Relaxed surfaces of CsTbS2 (P63/mmc)

Miller indices refer to the conventional cell with roughly a = 4.1 Å, c = 16.1 Å. A slab's termination, or an adsorbate's site, needn't be the most stable one. Unless it was free, the lattice is the bulk crystal's, which may come from another functional.

A (10-10) slab (10 Cs, 20 S and 10 Tb atoms), relaxed in r2SCAN+rVV10 with the first 14 atoms held:
40
Lattice="4.0735 0 0 0 15.9657 0 0 0 35.1946" pbc="T T F"
Cs 2.037 3.991 15.245
S 2.037 9.46 15.245
S 2.037 14.489 15.245
S 0 1.477 16.421
S 0 6.506 16.421
Cs 0 11.974 16.421
Tb 2.037 0 17.597
Tb 2.037 7.983 17.597
Cs 0 3.991 18.773
S 0 9.46 18.773
S 0 14.489 18.773
S 2.037 1.477 19.949
S 2.037 6.506 19.949
Cs 2.037 11.974 19.949
Cs 2.037 3.991 7.981
S 0 1.548 9.393
S 0 6.435 9.393
Tb 2.037 0.276 10.677
Tb 2.037 7.707 10.677
S 0 9.318 11.644
S 0 14.631 11.644
Cs 0 3.991 11.765
Cs 2.037 11.974 12.523
S 2.037 1.52 12.993
S 2.037 6.463 12.993
Tb 0 8.022 14.093
Tb 0 15.926 14.093
Tb 0 0.039 21.102
Tb 0 7.944 21.102
S 2.037 9.503 22.201
S 2.037 14.445 22.201
Cs 2.037 3.991 22.672
Cs 0 11.974 23.429
S 0 1.335 23.55
S 0 6.648 23.55
Tb 2.037 8.259 24.517
Tb 2.037 15.69 24.517
S 0 9.531 25.802
S 0 14.418 25.802
Cs 2.037 11.974 27.214
